Relaxed structures: Ta3Nb4

Biaxial strain was applied to Ta3Nb4 in the (110) plane. Positive strain is tensile. The atoms and the rest of the lattice relaxed, so that the only stress is the imposed one.

Ta3Nb4 (I4/mmm), relaxed in r2SCAN+D3(BJ):
{"group": "I4/mmm", "cell": {"a": 3.289, "c": 22.979}, "sites": [["Nb", "4e", 0, 0, 0.2853], ["Nb", "4e", 0, 0, 0.4286], ["Ta", "2a", 0, 0, 0], ["Ta", "4e", 0, 0, 0.1428]]}

Ta3Nb4 (I4/mmm), relaxed in HSEsol:
{"group": "I4/mmm", "cell": {"a": 3.272, "c": 22.928}, "sites": [["Nb", "4e", 0, 0, 0.285], ["Nb", "4e", 0, 0, 0.4286], ["Ta", "2a", 0, 0, 0], ["Ta", "4e", 0, 0, 0.143]]}

Ta3Nb4 (I4/mmm), -1.5% biaxial strain in the (110) plane, relaxed in r2SCAN:
{"group": "Fmmm", "cell": {"a": 4.607, "b": 4.76, "c": 22.746}, "sites": [["Nb", "8i", 0, 0, 0.2853], ["Nb", "8i", 0, 0, 0.4286], ["Ta", "4a", 0, 0, 0], ["Ta", "8i", 0, 0, 0.1427]]}

Ta3Nb4 (I4/mmm), -1.5% biaxial strain in the (110) plane, relaxed in PBEsol:
{"group": "Fmmm", "cell": {"a": 4.565, "b": 4.722, "c": 22.585}, "sites": [["Nb", "8i", 0, 0, 0.2853], ["Nb", "8i", 0, 0, 0.4286], ["Ta", "4a", 0, 0, 0], ["Ta", "8i", 0, 0, 0.1428]]}

Ta3Nb4 (I4/mmm), -1.5% biaxial strain in the (110) plane, relaxed in r2SCAN+D3(BJ):
{"group": "Fmmm", "cell": {"a": 4.582, "b": 4.735, "c": 22.635}, "sites": [["Nb", "8i", 0, 0, 0.2852], ["Nb", "8i", 0, 0, 0.4286], ["Ta", "4a", 0, 0, 0], ["Ta", "8i", 0, 0, 0.1428]]}

Ta3Nb4 (I4/mmm), -1.5% biaxial strain in the (110) plane, relaxed in HSE06:
{"group": "Fmmm", "cell": {"a": 4.595, "b": 4.756, "c": 22.717}, "sites": [["Nb", "8i", 0, 0, 0.285], ["Nb", "8i", 0, 0, 0.4285], ["Ta", "4a", 0, 0, 0], ["Ta", "8i", 0, 0, 0.143]]}

Ta3Nb4 (I4/mmm), -1.5% biaxial strain in the (110) plane, relaxed in HSEsol:
{"group": "Fmmm", "cell": {"a": 4.558, "b": 4.718, "c": 22.583}, "sites": [["Nb", "8i", 0, 0, 0.2851], ["Nb", "8i", 0, 0, 0.4285], ["Ta", "4a", 0, 0, 0], ["Ta", "8i", 0, 0, 0.143]]}

Ta3Nb4 (I4/mmm), -0.75% biaxial strain in the (110) plane, relaxed in r2SCAN:
{"group": "Fmmm", "cell": {"a": 4.642, "b": 4.717, "c": 22.919}, "sites": [["Nb", "8i", 0, 0, 0.2853], ["Nb", "8i", 0, 0, 0.4286], ["Ta", "4a", 0, 0, 0], ["Ta", "8i", 0, 0, 0.1427]]}

Ta3Nb4 (I4/mmm), -0.75% biaxial strain in the (110) plane, relaxed in PBEsol:
{"group": "Fmmm", "cell": {"a": 4.6, "b": 4.679, "c": 22.757}, "sites": [["Nb", "8i", 0, 0, 0.2853], ["Nb", "8i", 0, 0, 0.4286], ["Ta", "4a", 0, 0, 0], ["Ta", "8i", 0, 0, 0.1428]]}

Ta3Nb4 (I4/mmm), -0.75% biaxial strain in the (110) plane, relaxed in r2SCAN+D3(BJ):
{"group": "Fmmm", "cell": {"a": 4.617, "b": 4.692, "c": 22.808}, "sites": [["Nb", "8i", 0, 0, 0.2853], ["Nb", "8i", 0, 0, 0.4286], ["Ta", "4a", 0, 0, 0], ["Ta", "8i", 0, 0, 0.1428]]}

Ta3Nb4 (I4/mmm), -0.75% biaxial strain in the (110) plane, relaxed in HSE06:
{"group": "Fmmm", "cell": {"a": 4.63, "b": 4.71, "c": 22.89}, "sites": [["Nb", "8i", 0, 0, 0.285], ["Nb", "8i", 0, 0, 0.4286], ["Ta", "4a", 0, 0, 0], ["Ta", "8i", 0, 0, 0.143]]}

Ta3Nb4 (I4/mmm), -0.75% biaxial strain in the (110) plane, relaxed in HSEsol:
{"group": "Fmmm", "cell": {"a": 4.593, "b": 4.676, "c": 22.754}, "sites": [["Nb", "8i", 0, 0, 0.285], ["Nb", "8i", 0, 0, 0.4286], ["Ta", "4a", 0, 0, 0], ["Ta", "8i", 0, 0, 0.143]]}

Ta3Nb4 (I4/mmm), +0.75% biaxial strain in the (110) plane, relaxed in r2SCAN:
{"group": "Fmmm", "cell": {"a": 4.628, "b": 4.712, "c": 23.266}, "sites": [["Nb", "8i", 0, 0, 0.2853], ["Nb", "8i", 0, 0, 0.4286], ["Ta", "4a", 0, 0, 0], ["Ta", "8i", 0, 0, 0.1428]]}

Ta3Nb4 (I4/mmm), +0.75% biaxial strain in the (110) plane, relaxed in PBEsol:
{"group": "Fmmm", "cell": {"a": 4.584, "b": 4.67, "c": 23.101}, "sites": [["Nb", "8i", 0, 0, 0.2853], ["Nb", "8i", 0, 0, 0.4286], ["Ta", "4a", 0, 0, 0], ["Ta", "8i", 0, 0, 0.1428]]}

Ta3Nb4 (I4/mmm), +0.75% biaxial strain in the (110) plane, relaxed in r2SCAN+D3(BJ):
{"group": "Fmmm", "cell": {"a": 4.602, "b": 4.687, "c": 23.152}, "sites": [["Nb", "8i", 0, 0, 0.2853], ["Nb", "8i", 0, 0, 0.4286], ["Ta", "4a", 0, 0, 0], ["Ta", "8i", 0, 0, 0.1428]]}

Ta3Nb4 (I4/mmm), +0.75% biaxial strain in the (110) plane, relaxed in HSE06:
{"group": "Fmmm", "cell": {"a": 4.611, "b": 4.7, "c": 23.236}, "sites": [["Nb", "8i", 0, 0, 0.285], ["Nb", "8i", 0, 0, 0.4287], ["Ta", "4a", 0, 0, 0], ["Ta", "8i", 0, 0, 0.143]]}

Ta3Nb4 (I4/mmm), +0.75% biaxial strain in the (110) plane, relaxed in HSEsol:
{"group": "Fmmm", "cell": {"a": 4.576, "b": 4.662, "c": 23.098}, "sites": [["Nb", "8i", 0, 0, 0.2851], ["Nb", "8i", 0, 0, 0.4286], ["Ta", "4a", 0, 0, 0], ["Ta", "8i", 0, 0, 0.143]]}

Ta3Nb4 (I4/mmm), +1.5% biaxial strain in the (110) plane, relaxed in r2SCAN:
{"group": "Fmmm", "cell": {"a": 4.576, "b": 4.747, "c": 23.439}, "sites": [["Nb", "8i", 0, 0, 0.2854], ["Nb", "8i", 0, 0, 0.4286], ["Ta", "4a", 0, 0, 0], ["Ta", "8i", 0, 0, 0.1428]]}

Ta3Nb4 (I4/mmm), +1.5% biaxial strain in the (110) plane, relaxed in PBEsol:
{"group": "Fmmm", "cell": {"a": 4.538, "b": 4.705, "c": 23.273}, "sites": [["Nb", "8i", 0, 0, 0.2854], ["Nb", "8i", 0, 0, 0.4286], ["Ta", "4a", 0, 0, 0], ["Ta", "8i", 0, 0, 0.1429]]}

Ta3Nb4 (I4/mmm), +1.5% biaxial strain in the (110) plane, relaxed in r2SCAN+D3(BJ):
{"group": "Fmmm", "cell": {"a": 4.552, "b": 4.722, "c": 23.325}, "sites": [["Nb", "8i", 0, 0, 0.2853], ["Nb", "8i", 0, 0, 0.4286], ["Ta", "4a", 0, 0, 0], ["Ta", "8i", 0, 0, 0.1429]]}

Ta3Nb4 (I4/mmm), +1.5% biaxial strain in the (110) plane, relaxed in HSE06:
{"group": "Fmmm", "cell": {"a": 4.563, "b": 4.735, "c": 23.409}, "sites": [["Nb", "8i", 0, 0, 0.285], ["Nb", "8i", 0, 0, 0.4287], ["Ta", "4a", 0, 0, 0], ["Ta", "8i", 0, 0, 0.143]]}

Ta3Nb4 (I4/mmm), +1.5% biaxial strain in the (110) plane, relaxed in HSEsol:
{"group": "Fmmm", "cell": {"a": 4.527, "b": 4.697, "c": 23.27}, "sites": [["Nb", "8i", 0, 0, 0.2851], ["Nb", "8i", 0, 0, 0.4287], ["Ta", "4a", 0, 0, 0], ["Ta", "8i", 0, 0, 0.143]]}

Ta3Nb4 (I4/mmm), +1.5% biaxial strain in the (110) plane, other dimensions held, relaxed in r2SCAN:
{"group": "Fmmm", "cell": {"a": 4.677, "b": 4.747, "c": 23.439}, "sites": [["Nb", "8i", 0, 0, 0.2854], ["Nb", "8i", 0, 0, 0.4286], ["Ta", "4a", 0, 0, 0], ["Ta", "8i", 0, 0, 0.1428]]}

Ta3Nb4 (I4/mmm), +1.5% biaxial strain in the (110) plane, other dimensions held, relaxed in PBEsol:
{"group": "Fmmm", "cell": {"a": 4.635, "b": 4.705, "c": 23.273}, "sites": [["Nb", "8i", 0, 0, 0.2854], ["Nb", "8i", 0, 0, 0.4286], ["Ta", "4a", 0, 0, 0], ["Ta", "8i", 0, 0, 0.1428]]}

Ta3Nb4 (I4/mmm), +1.5% biaxial strain in the (110) plane, other dimensions held, relaxed in r2SCAN+D3(BJ):
{"group": "Fmmm", "cell": {"a": 4.652, "b": 4.722, "c": 23.325}, "sites": [["Nb", "8i", 0, 0, 0.2854], ["Nb", "8i", 0, 0, 0.4286], ["Ta", "4a", 0, 0, 0], ["Ta", "8i", 0, 0, 0.1428]]}

Ta3Nb4 (I4/mmm), +1.5% biaxial strain in the (110) plane, other dimensions held, relaxed in HSE06:
{"group": "Fmmm", "cell": {"a": 4.665, "b": 4.735, "c": 23.409}, "sites": [["Nb", "8i", 0, 0, 0.285], ["Nb", "8i", 0, 0, 0.4287], ["Ta", "4a", 0, 0, 0], ["Ta", "8i", 0, 0, 0.1429]]}

Ta3Nb4 (I4/mmm), +1.5% biaxial strain in the (110) plane, other dimensions held, relaxed in HSEsol:
{"group": "Fmmm", "cell": {"a": 4.628, "b": 4.697, "c": 23.27}, "sites": [["Nb", "8i", 0, 0, 0.2851], ["Nb", "8i", 0, 0, 0.4287], ["Ta", "4a", 0, 0, 0], ["Ta", "8i", 0, 0, 0.143]]}
